Relaxed structures from a DFT study of an interstitial O2 molecule in amorphous InGaZnO4 of low density (4.75 g/cm³)

They can include metastable forms and reference structures, such as a clean host or a free molecule. Learned potentials proposed many of the starting structures, and made any amorphous part.

A periodic cell (Ga24In24O98Zn24, charge -2), relaxed in HSE06:
170
Lattice="13.6523 0 0 0 13.6523 0 0 0 13.6523" pbc="T T T"
O 13.61 1.182 0.047
Zn 7.846 5.025 0.153
In 10.999 9.612 0.186
O 6.115 0.466 0.262
In 13.034 12.842 0.388
O 9.73 5.014 0.581
O 1.774 6.432 0.628
O 11.44 7.677 0.598
O 12.564 10.776 0.7
In 1.884 1.66 0.769
O 8.852 9.547 0.799
O 2.244 13.188 0.795
O 7.55 6.931 1.038
O 6.658 3.872 1.134
Ga 0.62 5.093 1.186
In 5.378 7.651 1.166
Zn 9.54 13.334 1.164
Ga 7.471 10.719 1.325
O 1.775 3.687 1.425
O 4.102 1.971 1.452
O 3.573 8.684 1.492
O 11.394 13.533 1.607
Zn 4.953 0.098 1.77
Ga 2.045 7.721 1.901
O 0.457 8.578 1.925
O 6.168 9.767 2.233
O 8.331 12.022 2.201
Ga 13.624 10.377 2.255
Ga 9.861 4.853 2.379
In 12.315 7.583 2.541
O 9.089 0.926 2.646
In 4.061 10.346 2.614
O 13.629 12.268 2.626
Zn 10.867 1.615 2.66
O 13.415 5.777 2.677
Zn 8.441 7.087 2.702
O 4.071 12.35 2.661
O 1.715 1.302 2.945
Ga 6.455 4.298 2.877
In 2.015 12.858 2.901
In 3.25 3.141 3.039
O 10.762 3.484 3.038
O 10.425 6.545 3.023
O 1.87 10.609 2.986
O 6.288 0.45 3.217
O 5.562 7.319 3.224
O 4.691 4.755 3.296
O 8.107 5.145 3.283
O 12.173 9.634 3.29
Zn 12.084 12.997 3.444
Ga 7.945 13.387 3.384
O 2.421 6.72 3.456
Zn 6.702 8.864 3.851
Ga 4.16 6.43 4.026
O 12.222 1.26 4.074
In 0.436 2.232 4.283
O 6.815 3.183 4.332
O 8.418 7.998 4.341
O 1.895 3.771 4.419
Ga 5.879 1.615 4.492
In 0.832 5.559 4.484
O 4.093 1.988 4.681
O 3.787 9.928 4.728
Ga 2.091 10.651 4.839
Zn 11.2 3.717 4.87
O 13.096 4.021 5.121
In 10.256 6.991 5.108
O 12.286 7.393 5.106
Zn 12.563 9.487 5.124
O 2.105 12.499 5.076
O 8.121 12.822 5.123
O 11.383 12.544 5.258
In 7.891 4.574 5.5
O 9.93 4.987 5.734
O 4.068 7.104 5.747
O 6.369 9.367 5.678
O 0.788 9.852 5.746
Ga 9.689 12.26 5.881
Ga 4.617 8.897 6.016
O 0.334 1.09 6.106
O 5.893 0.942 6.221
Zn 7.563 7.809 6.229
In 11.891 0.686 6.28
O 0.959 6.262 6.415
Ga 4.184 1.755 6.52
O 11.335 2.643 6.548
O 6.915 6.018 6.613
Ga 1.586 13.433 6.562
O 9.451 7.785 6.815
O 9.421 10.757 6.847
Zn 13.237 3.355 6.878
O 12.165 9.429 7.046
In 7.5 0.093 7.112
O 9.615 0.114 7.079
O 8.155 3.334 7.157
In 13.026 7.413 7.151
Zn 7.546 10.227 7.19
O 2.832 0.918 7.378
O 4.944 3.172 7.387
In 2.572 7.253 7.407
Zn 10.015 3.639 7.581
O 3.873 8.931 7.683
In 0.461 10.262 7.801
O 0.969 12.29 7.844
O 6.887 11.938 7.884
Ga 6.639 3.013 8.122
O 0.937 8.313 8.244
O 6.943 8.596 8.163
In 10.896 10.512 8.359
O 12.137 0.593 8.51
O 0.443 3.138 8.48
O 11.582 6.588 8.465
Ga 9.932 7.44 8.49
Zn 4.154 4.33 8.727
O 2.857 5.683 8.67
In 6.761 6.466 8.654
O 7.15 1.395 8.838
Zn 10.252 0.096 8.887
Zn 1.856 1.725 8.924
O 11.099 3.79 9.143
Zn 5.164 8.962 9.179
O 6.188 4.417 9.312
Zn 1.347 4.71 9.274
O 12.76 10.922 9.263
O 8.75 6.326 9.387
Zn 12.442 2.38 9.486
O 10.114 8.954 9.498
O 10.041 11.935 9.633
In 13.326 12.823 9.617
O 2.976 3.099 9.726
Ga 11.712 5.346 9.865
In 6.64 11.705 9.851
O 5.421 7.18 10.033
O 0.972 0.583 10.22
O 13.467 5.362 10.362
O 5.084 10.466 10.397
O 9.874 0.874 10.591
In 7.932 1.319 10.792
Ga 9.358 9.647 11.011
O 7.746 10.402 11.003
Zn 6.306 4.117 11.225
Ga 9.01 6.288 11.205
O 6.766 13.278 11.155
O 13.16 2.725 11.292
O 10.74 5.758 11.413
Ga 3.022 3.105 11.539
In 10.463 12.672 11.579
O 12.51 13.139 11.739
Zn 5.693 6.911 11.849
Ga 0.37 1.18 11.895
Ga 0.095 4.359 11.9
O 1.949 4.582 11.962
O 7.453 5.642 11.96
O 9.075 7.994 11.989
Zn 6.005 10.123 12.041
O 7.229 2.673 12.093
O 10.509 10.562 12.102
O 4.656 3.584 12.2
O 2.2 1.739 12.355
Ga 7.1 12.951 12.941
O 6.276 8.496 13.003
O 8.952 13.136 13.017
Zn 3.046 5.62 13.134
Zn 11.282 5.916 13.361
O 4.748 6.298 13.38
O 13.011 4.938 13.472
Ga 8.048 8.218 13.477
O 6.515 11.322 13.524
In 5.668 2.444 13.645
O 1.394 12.344 13.634
